Relaxed structures from a DFT study of Cl substituting for Al at the coincidence interface of RuAl(110) with Ti-terminated TiN(111)

They can include metastable forms and reference structures, such as a clean host or a free molecule. Learned potentials proposed many of the starting structures, and made any amorphous part.

A periodic cell (Al77ClN63Ru78Ti84), relaxed in r2SCAN with the first 68 atoms held:
303
Lattice="-2.9827 8.4365 0 -17.8964 -4.2182 0 0.049 0.2962 22.4024" pbc="T T T"
N -12.57 -0.913 18.349
N -15.535 -0.338 18.343
N -14.607 4.693 18.337
N -14.542 -3.151 18.364
N -17.485 -2.55 18.403
N -9.612 -1.518 18.416
N -18.515 0.248 18.357
N -7.617 0.705 18.439
N -10.617 1.309 18.4
N -13.598 1.882 18.378
N -16.556 2.457 18.387
N -19.497 3.048 18.406
N -8.658 3.514 18.415
N -11.647 4.104 18.364
N -3.623 5.074 18.389
N -6.622 5.694 18.447
N -4.571 7.875 18.431
N -4.587 0.071 18.464
N -2.596 2.283 18.455
N -5.631 2.909 18.454
N -9.627 6.313 18.472
Ti -12.896 -2.577 19.523
Ti -15.791 -1.997 19.533
Ti -11.995 2.434 19.497
Ti -0.883 2.808 19.515
Ti -14.958 3.036 19.514
Ti -12.997 5.222 19.54
Ti -4.922 6.165 19.546
Ti -7.98 -0.923 19.558
Ti -10.929 -0.317 19.562
Ti -13.887 0.222 19.587
Ti -2.849 0.608 19.623
Ti -16.855 0.752 19.596
Ti -5.904 1.201 19.615
Ti -8.972 1.828 19.593
Ti -3.946 3.429 19.582
Ti -17.883 3.623 19.553
Ti -7.011 4.033 19.61
Ti -10.038 4.619 19.611
Ti -1.94 5.539 19.564
Ti -7.95 6.827 19.589
Ti -2.895 8.449 19.572
Ru -15.34 4.634 21.64
Ru -18.453 4.808 21.649
Ru -12.335 0.42 21.672
Ru -9.36 0.365 21.673
Ru -15.378 0.53 21.69
Ru -18.414 0.641 21.697
Ru -0.652 0.641 21.748
Ru -12.19 4.625 21.726
Ru -3.452 4.836 21.716
Ru -6.486 0.363 21.788
Ru -9.165 4.659 21.817
Ru -6.302 4.822 21.774
Al -10.859 -1.746 21.929
Al -13.932 -1.593 21.899
Al -17.003 -1.483 21.92
Ru -3.638 0.549 21.852
Al -13.752 2.548 21.922
Al -10.732 2.527 21.921
Al -16.845 2.63 21.941
Al -7.798 2.546 21.99
Al -4.996 2.647 22.024
Al -2.088 2.718 21.974
Al -19.919 2.755 21.967
Al -10.791 6.669 22.092
Al -4.99 6.977 22.1
Al -7.888 6.814 22.215
Al -16.951 -3.953 1.533
Ru -15.444 -1.88 1.532
Ru -12.42 -1.937 1.527
Al -16.931 0.246 1.505
Al -13.905 0.186 1.491
Al -10.903 0.155 1.511
Ru -15.394 2.308 1.54
Al -16.914 4.435 1.486
Al -13.881 4.38 1.509
Al -2.027 4.483 1.541
Ru -9.425 -1.963 1.604
Ru -18.44 -1.842 1.586
Al -7.953 0.173 1.607
Al -2.042 0.266 1.624
Ru -12.382 2.27 1.554
Ru -9.412 2.277 1.597
Ru -6.46 2.309 1.645
Ru -18.422 2.362 1.558
Ru -3.507 2.352 1.631
Al -10.883 4.364 1.599
Al -4.964 4.451 1.622
Ru -3.504 6.598 1.635
Al -5.013 0.216 1.68
Al -7.9 4.403 1.664
Ru -9.439 6.49 1.735
Ru -6.458 6.564 1.738
Al -13.92 -1.905 3.643
Ru -18.412 0.222 3.642
Ru -15.417 0.208 3.605
Ru -12.414 0.193 3.615
Ru -18.398 4.437 3.631
Ru -15.408 4.417 3.616
Al -16.913 -1.892 3.677
Al -10.928 -1.917 3.685
Ru -9.436 0.193 3.682
Ru -0.502 0.229 3.693
Al -19.886 2.334 3.717
Al -16.912 2.321 3.657
Al -13.91 2.307 3.656
Al -10.919 2.302 3.703
Al -2.001 2.327 3.737
Ru -12.415 4.403 3.676
Ru -9.44 4.411 3.738
Ru -3.478 4.442 3.705
Ru -6.468 0.199 3.755
Ru -3.485 0.217 3.757
Al -7.948 2.309 3.758
Al -4.969 2.322 3.771
Ru -6.449 4.429 3.751
Al -10.949 6.522 3.784
Al -7.953 6.533 3.834
Al -4.951 6.546 3.8
Al -16.915 0.193 5.701
Al -13.921 0.211 5.676
Al -10.927 0.22 5.736
Al -16.9 4.419 5.731
Al -13.933 4.433 5.742
Ru -18.383 -1.925 5.817
Ru -15.402 -1.915 5.758
Ru -12.424 -1.894 5.763
Ru -9.451 -1.887 5.842
Al -7.956 0.218 5.839
Al -1.971 0.195 5.837
Ru -18.391 2.299 5.8
Ru -15.425 2.312 5.757
Ru -12.433 2.34 5.777
Ru -9.448 2.336 5.844
Al -19.867 4.413 5.772
Al -10.919 4.442 5.85
Al -7.967 4.431 5.849
Al -4.952 4.417 5.848
Al -1.98 4.406 5.787
Al -4.966 0.206 5.877
Ru -6.452 2.32 5.879
Ru -3.467 2.302 5.875
Ru -9.452 6.543 5.901
Ru -6.441 6.53 5.89
Ru -3.453 6.518 5.862
Al -13.878 -1.911 7.835
Ru -15.422 0.173 7.771
Ru -12.44 0.256 7.782
Al -13.983 2.332 7.843
Al -16.85 -1.965 7.89
Al -10.946 -1.862 7.902
Ru -18.367 0.144 7.875
Ru -0.45 0.145 7.93
Ru -9.474 0.271 7.923
Al -16.911 2.29 7.889
Al -10.993 2.389 7.901
Ru -18.367 4.387 7.879
Ru -15.417 4.431 7.865
Ru -6.462 4.427 7.933
Ru -3.443 4.379 7.945
Ru -12.48 4.462 7.897
Ru -6.47 0.213 8.004
Ru -3.438 0.192 7.99
Al -19.844 2.259 7.967
Al -7.954 2.325 7.961
Al -4.947 2.294 8.005
Al -1.932 2.259 7.979
Ru -9.41 4.462 8.043
Al -4.933 6.496 7.993
Al -10.972 6.564 7.989
Al -7.925 6.566 7.98
Al -13.95 0.211 9.698
Al -16.836 0.057 9.819
Al -11.042 0.381 9.826
Al -19.742 4.315 9.945
Al -1.906 4.285 9.947
Al -16.834 4.387 9.89
Al -14.052 4.487 9.927
Al -1.835 0.083 10.007
Al -4.931 0.203 10.03
Al -7.999 0.332 9.982
Al -4.991 4.409 9.951
Al -11.26 4.499 10.005
Ru -15.205 -1.956 10.066
Ru -12.352 -1.758 10.128
Ru -15.529 2.213 10.143
Ru -12.682 2.361 10.095
Ru -9.627 2.461 10.147
Ru -18.191 -2.038 10.169
Ru -9.493 -1.745 10.221
Ru -18.375 2.2 10.195
Ru -6.449 2.334 10.246
Ru -3.414 6.39 10.212
Ru -9.46 6.546 10.187
Ru -6.437 6.552 10.207
Ru -3.365 2.237 10.268
Cl -8.459 4.496 10.572
Ti -12.958 -2.586 12.299
Ti -16.008 -1.988 12.293
Ti -7.92 -1.069 12.338
Ti -13.894 0.229 12.324
Ti -11.812 2.432 12.31
Ti -1.045 2.828 12.34
Ti -14.832 3.019 12.309
Ti -17.897 3.629 12.332
Ti -12.87 5.223 12.332
Ti -2.005 5.738 12.347
Ti -4.992 6.303 12.303
Ti -10.884 -0.466 12.362
Ti -3.062 0.633 12.379
Ti -16.92 0.892 12.367
Ti -5.953 1.23 12.387
Ti -8.844 1.804 12.384
Ti -3.962 3.445 12.356
Ti -6.904 4.046 12.351
Ti -9.875 4.608 12.444
Ti -7.933 6.891 12.377
Ti -3.059 8.47 12.402
N -12.215 0.737 13.445
N -16.262 -3.661 13.46
N -11.244 -2.087 13.478
N -14.272 -1.452 13.452
N -17.269 -0.817 13.486
N -9.241 0.126 13.494
N -1.37 1.175 13.513
N -15.219 1.36 13.47
N -18.218 1.983 13.525
N -13.182 3.537 13.499
N -2.343 4.014 13.504
N -16.211 4.146 13.461
N -5.298 4.605 13.513
N -8.244 5.196 13.539
N -11.23 5.759 13.523
N -6.289 -0.455 13.558
N -4.31 1.783 13.551
N -7.24 2.374 13.568
N -10.192 2.938 13.555
N -3.328 6.809 13.552
N -6.298 7.402 13.575
Ti -14.592 -3.136 14.643
Ti -17.566 -2.519 14.689
Ti -9.578 -1.542 14.701
Ti -12.579 -0.933 14.675
Ti -15.577 -0.321 14.669
Ti -18.572 0.303 14.7
Ti -7.612 0.676 14.736
Ti -10.574 1.272 14.694
Ti -13.545 1.861 14.658
Ti -2.647 2.306 14.72
Ti -16.537 2.492 14.678
Ti -5.615 2.905 14.749
Ti -19.528 3.117 14.707
Ti -11.567 4.092 14.727
Ti -14.57 4.7 14.677
Ti -3.642 5.141 14.714
Ti -6.611 5.712 14.731
Ti -9.584 6.307 14.741
Ti -4.639 7.933 14.741
Ti -4.644 0.101 14.78
Ti -8.571 3.506 14.762
N -12.908 -2.607 15.909
N -15.885 -2.004 15.923
N -10.922 -0.392 15.936
N -13.905 0.206 15.911
N -16.883 0.807 15.927
N -11.913 2.413 15.935
N -14.896 3.012 15.916
N -17.876 3.625 15.932
N -12.911 5.234 15.938
N -7.934 -0.986 15.979
N -2.971 0.628 15.993
N -5.952 1.233 16.005
N -8.929 1.823 15.975
N -0.979 2.825 15.955
N -3.969 3.435 15.979
N -6.946 4.045 15.996
N -9.926 4.643 15.979
N -1.974 5.638 15.955
N -4.959 6.251 15.986
N -7.937 6.853 16.003
N -2.966 8.453 15.96
Ti -14.214 -1.466 17.145
Ti -11.242 -2.056 17.173
Ti -17.207 -0.875 17.168
Ti -6.282 -0.448 17.243
Ti -9.28 0.164 17.214
Ti -12.261 0.758 17.183
Ti -1.292 1.141 17.227
Ti -15.223 1.345 17.19
Ti -18.199 1.922 17.198
Ti -7.27 2.356 17.238
Ti -10.274 2.963 17.193
Ti -13.268 3.556 17.152
Ti -2.314 3.942 17.208
Ti -16.232 4.162 17.155
Ti -5.305 4.565 17.235
Ti -19.194 4.759 17.195
Ti -11.27 5.78 17.224
Ti -3.272 6.756 17.211
Ti -6.267 7.378 17.246
Ti -4.268 1.756 17.27
Ti -8.298 5.194 17.258

A periodic cell (Al77ClN63Ru78Ti84), relaxed in r2SCAN with the first 68 atoms held:
303
Lattice="-2.9827 8.4365 0 -17.8964 -4.2182 0 0.049 0.2962 22.4024" pbc="T T T"
N -12.57 -0.913 18.349
N -15.535 -0.338 18.343
N -14.607 4.693 18.337
N -14.542 -3.151 18.364
N -17.485 -2.55 18.403
N -9.612 -1.518 18.416
N -18.515 0.248 18.357
N -7.617 0.705 18.439
N -10.617 1.309 18.4
N -13.598 1.882 18.378
N -16.556 2.457 18.387
N -19.497 3.048 18.406
N -8.658 3.514 18.415
N -11.647 4.104 18.364
N -3.623 5.074 18.389
N -6.622 5.694 18.447
N -4.571 7.875 18.431
N -4.587 0.071 18.464
N -2.596 2.283 18.455
N -5.631 2.909 18.454
N -9.627 6.313 18.472
Ti -12.896 -2.577 19.523
Ti -15.791 -1.997 19.533
Ti -11.995 2.434 19.497
Ti -0.883 2.808 19.515
Ti -14.958 3.036 19.514
Ti -12.997 5.222 19.54
Ti -4.922 6.165 19.546
Ti -7.98 -0.923 19.558
Ti -10.929 -0.317 19.562
Ti -13.887 0.222 19.587
Ti -2.849 0.608 19.623
Ti -16.855 0.752 19.596
Ti -5.904 1.201 19.615
Ti -8.972 1.828 19.593
Ti -3.946 3.429 19.582
Ti -17.883 3.623 19.553
Ti -7.011 4.033 19.61
Ti -10.038 4.619 19.611
Ti -1.94 5.539 19.564
Ti -7.95 6.827 19.589
Ti -2.895 8.449 19.572
Ru -15.34 4.634 21.64
Ru -18.453 4.808 21.649
Ru -12.335 0.42 21.672
Ru -9.36 0.365 21.673
Ru -15.378 0.53 21.69
Ru -18.414 0.641 21.697
Ru -0.652 0.641 21.748
Ru -12.19 4.625 21.726
Ru -3.452 4.836 21.716
Ru -6.486 0.363 21.788
Ru -9.165 4.659 21.817
Ru -6.302 4.822 21.774
Al -10.859 -1.746 21.929
Al -13.932 -1.593 21.899
Al -17.003 -1.483 21.92
Ru -3.638 0.549 21.852
Al -13.752 2.548 21.922
Al -10.732 2.527 21.921
Al -16.845 2.63 21.941
Al -7.798 2.546 21.99
Al -4.996 2.647 22.024
Al -2.088 2.718 21.974
Al -19.919 2.755 21.967
Al -10.791 6.669 22.092
Al -4.99 6.977 22.1
Al -7.888 6.814 22.215
Al -16.952 -3.959 1.534
Ru -15.446 -1.887 1.532
Ru -12.422 -1.942 1.524
Al -10.905 0.149 1.508
Al -16.934 0.239 1.505
Al -13.907 0.181 1.489
Ru -15.397 2.301 1.538
Al -16.916 4.429 1.487
Al -13.888 4.374 1.501
Al -2.031 4.476 1.544
Ru -9.426 -1.97 1.602
Ru -18.442 -1.849 1.585
Al -7.953 0.167 1.603
Al -2.044 0.26 1.628
Ru -12.382 2.265 1.554
Ru -9.412 2.27 1.598
Ru -6.461 2.303 1.644
Ru -3.509 2.346 1.633
Ru -18.423 2.355 1.557
Al -10.878 4.359 1.602
Al -4.966 4.444 1.625
Ru -3.507 6.591 1.636
Al -5.013 0.211 1.682
Al -7.901 4.397 1.664
Ru -9.438 6.485 1.735
Ru -6.459 6.556 1.739
Al -13.92 -1.918 3.641
Ru -18.416 0.208 3.644
Ru -15.42 0.193 3.602
Ru -12.417 0.182 3.61
Ru -18.399 4.424 3.631
Ru -15.41 4.404 3.616
Al -16.916 -1.907 3.676
Al -10.935 -1.927 3.679
Ru -9.438 0.18 3.673
Ru -0.506 0.214 3.696
Al -19.884 2.32 3.713
Al -16.912 2.307 3.654
Al -13.916 2.292 3.653
Al -10.921 2.293 3.701
Al -2.002 2.316 3.738
Ru -12.428 4.392 3.66
Ru -9.43 4.399 3.742
Ru -3.483 4.43 3.713
Ru -6.471 0.192 3.753
Ru -3.489 0.209 3.763
Al -7.948 2.298 3.761
Al -4.978 2.311 3.778
Ru -6.455 4.417 3.758
Al -10.949 6.509 3.779
Al -7.954 6.524 3.837
Al -4.964 6.535 3.805
Al -16.915 0.173 5.701
Al -13.929 0.189 5.669
Al -10.929 0.208 5.726
Al -16.901 4.401 5.732
Al -13.93 4.414 5.747
Ru -18.385 -1.944 5.819
Ru -15.403 -1.935 5.756
Ru -12.423 -1.914 5.761
Ru -9.46 -1.9 5.832
Al -7.96 0.205 5.831
Al -1.977 0.176 5.843
Ru -18.388 2.279 5.796
Ru -15.427 2.293 5.757
Ru -12.445 2.313 5.771
Ru -9.451 2.33 5.84
Al -19.867 4.394 5.772
Al -10.965 4.424 5.795
Al -1.985 4.387 5.798
Ru -3.45 6.502 5.846
Al -4.973 0.192 5.882
Ru -6.464 2.308 5.895
Ru -3.47 2.284 5.874
Al -7.933 4.42 5.894
Al -4.971 4.403 5.856
Ru -9.459 6.531 5.9
Ru -6.458 6.515 5.905
Al -13.883 -1.939 7.831
Ru -15.422 0.153 7.773
Ru -12.45 0.222 7.767
Al -13.98 2.315 7.845
Al -16.845 -1.985 7.889
Al -10.941 -1.892 7.903
Ru -18.362 0.119 7.874
Ru -0.446 0.13 7.928
Ru -9.475 0.251 7.901
Al -16.91 2.266 7.891
Al -11.01 2.347 7.898
Ru -18.37 4.362 7.883
Ru -15.418 4.409 7.864
Ru -12.466 4.443 7.907
Ru -9.516 4.446 7.94
Ru -3.445 4.371 7.928
Ru -3.448 0.14 8.006
Ru -6.478 0.228 8.001
Al -19.838 2.237 7.951
Al -1.94 2.232 7.965
Al -7.999 2.349 7.989
Al -4.92 2.265 7.999
Ru -6.426 4.409 8.046
Al -7.979 6.519 8.011
Al -4.918 6.488 7.957
Al -10.978 6.572 7.992
Al -13.943 0.187 9.698
Al -16.833 0.026 9.826
Al -11.057 0.324 9.801
Al -1.91 4.25 9.939
Al -16.828 4.354 9.893
Al -14.024 4.463 9.916
Al -1.824 0.042 10.01
Al -4.936 0.169 10.016
Al -8.012 0.332 9.978
Al -19.744 4.27 9.95
Al -8.241 4.446 10.011
Al -11.122 4.482 9.998
Ru -15.202 -1.988 10.065
Ru -12.358 -1.8 10.116
Ru -15.527 2.185 10.146
Ru -12.673 2.342 10.093
Ru -18.182 -2.073 10.168
Ru -9.483 -1.781 10.234
Ru -18.378 2.162 10.186
Ru -9.682 2.363 10.174
Ru -6.48 2.389 10.188
Ru -6.447 6.436 10.197
Ru -3.413 6.38 10.177
Ru -9.509 6.61 10.234
Ru -3.297 2.121 10.272
Cl -5.392 4.412 10.584
Ti -12.96 -2.579 12.3
Ti -16.007 -1.987 12.288
Ti -13.894 0.236 12.323
Ti -11.805 2.441 12.303
Ti -1.043 2.828 12.334
Ti -14.831 3.025 12.304
Ti -3.953 3.466 12.305
Ti -17.9 3.633 12.337
Ti -12.874 5.235 12.319
Ti -2.008 5.728 12.338
Ti -7.958 6.849 12.33
Ti -7.928 -1.059 12.357
Ti -10.875 -0.446 12.354
Ti -3.066 0.634 12.37
Ti -16.919 0.896 12.366
Ti -5.963 1.206 12.386
Ti -8.843 1.848 12.367
Ti -6.906 4.047 12.441
Ti -9.85 4.627 12.425
Ti -4.964 6.34 12.382
Ti -3.063 8.476 12.4
N -12.213 0.747 13.44
N -16.263 -3.658 13.462
N -11.242 -2.079 13.473
N -14.271 -1.445 13.451
N -17.267 -0.813 13.481
N -9.243 0.145 13.493
N -1.369 1.179 13.512
N -15.218 1.366 13.469
N -4.313 1.787 13.538
N -18.218 1.985 13.521
N -10.194 2.955 13.548
N -13.183 3.545 13.496
N -2.347 4.007 13.5
N -16.212 4.15 13.456
N -11.225 5.753 13.515
N -6.286 -0.461 13.557
N -7.23 2.367 13.571
N -5.279 4.613 13.55
N -8.246 5.191 13.553
N -3.316 6.813 13.561
N -6.306 7.4 13.572
Ti -14.589 -3.131 14.644
Ti -17.562 -2.511 14.687
Ti -9.577 -1.541 14.7
Ti -12.574 -0.926 14.673
Ti -15.576 -0.318 14.666
Ti -18.566 0.308 14.698
Ti -7.613 0.687 14.739
Ti -10.57 1.279 14.689
Ti -13.543 1.866 14.656
Ti -2.648 2.305 14.716
Ti -16.536 2.496 14.677
Ti -19.531 3.116 14.702
Ti -11.57 4.098 14.725
Ti -14.571 4.704 14.669
Ti -3.637 5.132 14.722
Ti -6.623 5.721 14.746
Ti -9.582 6.303 14.735
Ti -4.639 0.089 14.767
Ti -5.605 2.902 14.763
Ti -8.575 3.502 14.768
Ti -4.634 7.945 14.761
N -12.907 -2.603 15.907
N -15.884 -2.001 15.923
N -10.923 -0.388 15.933
N -13.904 0.209 15.909
N -16.883 0.809 15.926
N -11.914 2.416 15.933
N -14.896 3.016 15.914
N -17.875 3.627 15.931
N -12.911 5.239 15.935
N -7.936 -0.985 15.978
N -2.974 0.631 15.993
N -5.949 1.23 16.003
N -8.93 1.823 15.978
N -0.98 2.827 15.952
N -3.965 3.433 15.982
N -6.944 4.044 16.001
N -9.929 4.645 15.982
N -1.971 5.639 15.957
N -4.957 6.255 15.99
N -7.937 6.856 16.005
N -2.964 8.456 15.961
Ti -14.214 -1.464 17.143
Ti -13.267 3.559 17.148
Ti -11.241 -2.056 17.169
Ti -17.207 -0.874 17.168
Ti -6.281 -0.448 17.238
Ti -9.281 0.165 17.213
Ti -12.261 0.76 17.183
Ti -1.291 1.142 17.227
Ti -15.223 1.346 17.189
Ti -18.198 1.923 17.197
Ti -7.272 2.357 17.242
Ti -10.275 2.963 17.19
Ti -2.312 3.942 17.206
Ti -16.231 4.164 17.156
Ti -5.304 4.566 17.241
Ti -19.194 4.759 17.192
Ti -11.269 5.782 17.226
Ti -3.269 6.757 17.217
Ti -4.267 1.755 17.269
Ti -8.298 5.194 17.26
Ti -6.266 7.382 17.253

A periodic cell (Al77ClN63Ru78Ti84), relaxed in r2SCAN with the first 68 atoms held:
303
Lattice="-2.9827 8.4365 0 -17.8964 -4.2182 0 0.049 0.2962 22.4024" pbc="T T T"
N -12.57 -0.913 18.349
N -15.535 -0.338 18.343
N -14.607 4.693 18.337
N -14.542 -3.151 18.364
N -17.485 -2.55 18.403
N -9.612 -1.518 18.416
N -18.515 0.248 18.357
N -7.617 0.705 18.439
N -10.617 1.309 18.4
N -13.598 1.882 18.378
N -16.556 2.457 18.387
N -19.497 3.048 18.406
N -8.658 3.514 18.415
N -11.647 4.104 18.364
N -3.623 5.074 18.389
N -6.622 5.694 18.447
N -4.571 7.875 18.431
N -4.587 0.071 18.464
N -2.596 2.283 18.455
N -5.631 2.909 18.454
N -9.627 6.313 18.472
Ti -12.896 -2.577 19.523
Ti -15.791 -1.997 19.533
Ti -11.995 2.434 19.497
Ti -0.883 2.808 19.515
Ti -14.958 3.036 19.514
Ti -12.997 5.222 19.54
Ti -4.922 6.165 19.546
Ti -7.98 -0.923 19.558
Ti -10.929 -0.317 19.562
Ti -13.887 0.222 19.587
Ti -2.849 0.608 19.623
Ti -16.855 0.752 19.596
Ti -5.904 1.201 19.615
Ti -8.972 1.828 19.593
Ti -3.946 3.429 19.582
Ti -17.883 3.623 19.553
Ti -7.011 4.033 19.61
Ti -10.038 4.619 19.611
Ti -1.94 5.539 19.564
Ti -7.95 6.827 19.589
Ti -2.895 8.449 19.572
Ru -15.34 4.634 21.64
Ru -18.453 4.808 21.649
Ru -12.335 0.42 21.672
Ru -9.36 0.365 21.673
Ru -15.378 0.53 21.69
Ru -18.414 0.641 21.697
Ru -0.652 0.641 21.748
Ru -12.19 4.625 21.726
Ru -3.452 4.836 21.716
Ru -6.486 0.363 21.788
Ru -9.165 4.659 21.817
Ru -6.302 4.822 21.774
Al -10.859 -1.746 21.929
Al -13.932 -1.593 21.899
Al -17.003 -1.483 21.92
Ru -3.638 0.549 21.852
Al -13.752 2.548 21.922
Al -10.732 2.527 21.921
Al -16.845 2.63 21.941
Al -7.798 2.546 21.99
Al -4.996 2.647 22.024
Al -2.088 2.718 21.974
Al -19.919 2.755 21.967
Al -10.791 6.669 22.092
Al -4.99 6.977 22.1
Al -7.888 6.814 22.215
Al -16.951 -3.944 1.533
Ru -15.445 -1.871 1.532
Ru -12.423 -1.928 1.524
Al -13.906 0.195 1.488
Al -10.906 0.163 1.505
Al -16.935 0.253 1.506
Ru -15.397 2.317 1.54
Al -16.92 4.442 1.492
Al -13.887 4.387 1.501
Al -2.031 4.492 1.545
Ru -9.428 -1.954 1.599
Ru -18.442 -1.833 1.585
Al -7.955 0.183 1.6
Al -2.043 0.278 1.624
Ru -12.382 2.28 1.553
Ru -9.413 2.287 1.598
Ru -6.462 2.322 1.645
Ru -18.425 2.37 1.558
Ru -3.511 2.365 1.633
Al -10.882 4.373 1.598
Al -4.966 4.462 1.624
Ru -3.507 6.61 1.636
Al -5.015 0.228 1.676
Al -7.9 4.415 1.664
Ru -9.44 6.503 1.73
Ru -6.459 6.577 1.737
Al -13.919 -1.892 3.639
Ru -18.417 0.237 3.646
Ru -15.417 0.223 3.601
Ru -12.415 0.208 3.609
Ru -15.409 4.431 3.614
Ru -18.408 4.455 3.64
Al -16.918 -1.873 3.676
Al -10.933 -1.9 3.678
Ru -9.44 0.208 3.668
Ru -6.473 0.221 3.744
Ru -0.503 0.248 3.696
Al -16.915 2.338 3.656
Al -13.911 2.321 3.654
Al -10.922 2.32 3.702
Al -2.007 2.348 3.739
Al -19.888 2.351 3.716
Ru -12.427 4.42 3.661
Ru -9.438 4.428 3.733
Ru -3.487 4.461 3.714
Ru -3.492 0.241 3.754
Al -7.951 2.329 3.758
Al -4.978 2.343 3.782
Ru -6.453 4.451 3.756
Al -10.952 6.539 3.774
Al -7.96 6.555 3.827
Al -4.962 6.569 3.802
Al -16.91 0.218 5.695
Al -13.92 0.227 5.668
Al -10.924 0.244 5.727
Al -16.894 4.442 5.727
Al -13.926 4.453 5.746
Ru -18.39 -1.893 5.816
Ru -15.403 -1.898 5.752
Ru -12.417 -1.873 5.759
Ru -9.457 -1.864 5.832
Al -7.969 0.247 5.818
Al -1.968 0.227 5.83
Ru -18.394 2.328 5.798
Ru -15.42 2.335 5.753
Ru -12.438 2.353 5.773
Ru -9.453 2.365 5.843
Al -19.901 4.439 5.81
Al -1.989 4.435 5.794
Al -10.959 4.462 5.801
Al -4.974 0.245 5.872
Ru -3.475 2.334 5.882
Ru -6.476 2.356 5.893
Al -4.968 4.446 5.863
Al -7.962 4.465 5.859
Ru -3.46 6.546 5.854
Ru -9.465 6.576 5.89
Ru -6.47 6.568 5.888
Al -13.87 -1.878 7.828
Ru -15.407 0.209 7.762
Ru -12.432 0.279 7.772
Al -13.972 2.371 7.842
Al -16.841 -1.926 7.87
Al -10.936 -1.838 7.909
Ru -18.358 0.19 7.86
Ru -9.468 0.296 7.907
Al -19.849 2.321 7.943
Al -16.904 2.328 7.88
Al -10.993 2.407 7.91
Ru -18.356 4.429 7.869
Ru -15.412 4.463 7.864
Ru -12.462 4.494 7.909
Al -4.954 6.529 7.933
Ru -3.449 0.233 7.963
Ru -0.5 0.207 7.989
Ru -6.491 0.275 7.968
Al -1.941 2.313 7.988
Al -7.998 2.399 8.004
Al -4.982 2.358 8.005
Ru -3.445 4.43 7.967
Ru -9.498 4.504 7.95
Ru -6.489 4.48 7.994
Al -10.973 6.614 7.996
Al -7.975 6.598 8.003
Al -13.927 0.271 9.694
Al -16.814 0.124 9.793
Al -11.034 0.401 9.822
Al -1.875 4.305 9.937
Al -19.671 4.403 9.943
Al -16.827 4.429 9.888
Al -14.028 4.525 9.922
Al -4.961 0.252 9.98
Al -7.99 0.373 9.983
Al -4.975 4.42 9.99
Al -11.095 4.542 9.991
Al -8.097 4.515 9.996
Ru -18.124 -1.933 10.148
Ru -15.176 -1.891 10.064
Ru -12.347 -1.728 10.132
Ru -15.523 2.262 10.131
Ru -12.662 2.415 10.092
Ru -9.474 -1.736 10.239
Ru -18.387 2.233 10.173
Ru -3.428 2.322 10.247
Ru -9.643 2.442 10.186
Ru -3.394 6.445 10.157
Ru -9.478 6.648 10.226
Ru -6.441 6.551 10.187
Ru -6.517 2.432 10.275
Cl -1.786 -0.272 10.68
Ti -12.95 -2.586 12.3
Ti -16.013 -2.001 12.282
Ti -7.927 -1.069 12.349
Ti -13.889 0.221 12.321
Ti -11.8 2.433 12.304
Ti -1.044 2.837 12.335
Ti -14.826 3.02 12.303
Ti -17.9 3.621 12.326
Ti -12.866 5.225 12.322
Ti -1.998 5.712 12.341
Ti -7.968 6.814 12.323
Ti -10.878 -0.463 12.354
Ti -3.067 0.613 12.413
Ti -16.926 0.877 12.356
Ti -5.955 1.189 12.387
Ti -8.842 1.825 12.372
Ti -3.959 3.408 12.358
Ti -6.887 4.009 12.399
Ti -9.845 4.615 12.422
Ti -4.99 6.23 12.417
Ti -3.043 8.454 12.415
N -14.269 -1.457 13.449
N -12.211 0.738 13.439
N -11.238 -2.089 13.476
N -17.261 -0.83 13.486
N -9.242 0.131 13.498
N -1.366 1.161 13.512
N -15.22 1.356 13.459
N -18.219 1.973 13.514
N -10.192 2.945 13.549
N -13.18 3.537 13.497
N -2.343 3.996 13.516
N -16.209 4.141 13.455
N -19.231 4.771 13.467
N -8.243 5.164 13.541
N -11.222 5.742 13.514
N -6.281 -0.476 13.561
N -4.325 1.77 13.557
N -7.233 2.355 13.577
N -5.288 4.569 13.55
N -3.328 6.79 13.556
N -6.295 7.38 13.57
Ti -14.588 -3.138 14.643
Ti -17.559 -2.525 14.692
Ti -9.575 -1.549 14.699
Ti -12.572 -0.932 14.673
Ti -15.57 -0.323 14.664
Ti -18.565 0.293 14.698
Ti -7.612 0.669 14.743
Ti -10.57 1.271 14.689
Ti -13.543 1.858 14.653
Ti -2.641 2.296 14.732
Ti -16.537 2.486 14.671
Ti -19.535 3.101 14.7
Ti -11.568 4.09 14.724
Ti -14.566 4.695 14.673
Ti -3.634 5.121 14.727
Ti -6.628 5.705 14.739
Ti -9.58 6.291 14.731
Ti -4.635 0.068 14.769
Ti -5.607 2.894 14.754
Ti -8.577 3.493 14.766
Ti -4.628 7.924 14.77
N -12.908 -2.609 15.906
N -15.883 -2.006 15.92
N -10.922 -0.394 15.934
N -13.903 0.204 15.908
N -16.88 0.804 15.924
N -11.913 2.411 15.932
N -14.897 3.01 15.912
N -17.876 3.62 15.928
N -12.911 5.232 15.936
N -7.934 -0.993 15.98
N -2.973 0.618 15.995
N -5.949 1.22 16.006
N -8.928 1.816 15.978
N -0.975 2.818 15.955
N -3.962 3.424 15.987
N -6.948 4.034 16.005
N -9.928 4.638 15.982
N -1.968 5.632 15.958
N -4.958 6.242 15.994
N -7.939 6.845 16.01
N -2.961 8.446 15.96
Ti -14.214 -1.466 17.144
Ti -13.266 3.555 17.148
Ti -11.242 -2.059 17.17
Ti -17.206 -0.877 17.166
Ti -6.282 -0.453 17.241
Ti -9.281 0.163 17.213
Ti -12.261 0.758 17.182
Ti -1.291 1.138 17.229
Ti -15.223 1.344 17.188
Ti -18.196 1.92 17.198
Ti -7.275 2.354 17.244
Ti -10.274 2.96 17.191
Ti -2.311 3.939 17.209
Ti -16.23 4.161 17.156
Ti -5.304 4.562 17.24
Ti -19.193 4.755 17.192
Ti -11.269 5.779 17.223
Ti -3.268 6.753 17.22
Ti -4.27 1.749 17.27
Ti -8.298 5.192 17.26
Ti -6.265 7.376 17.252
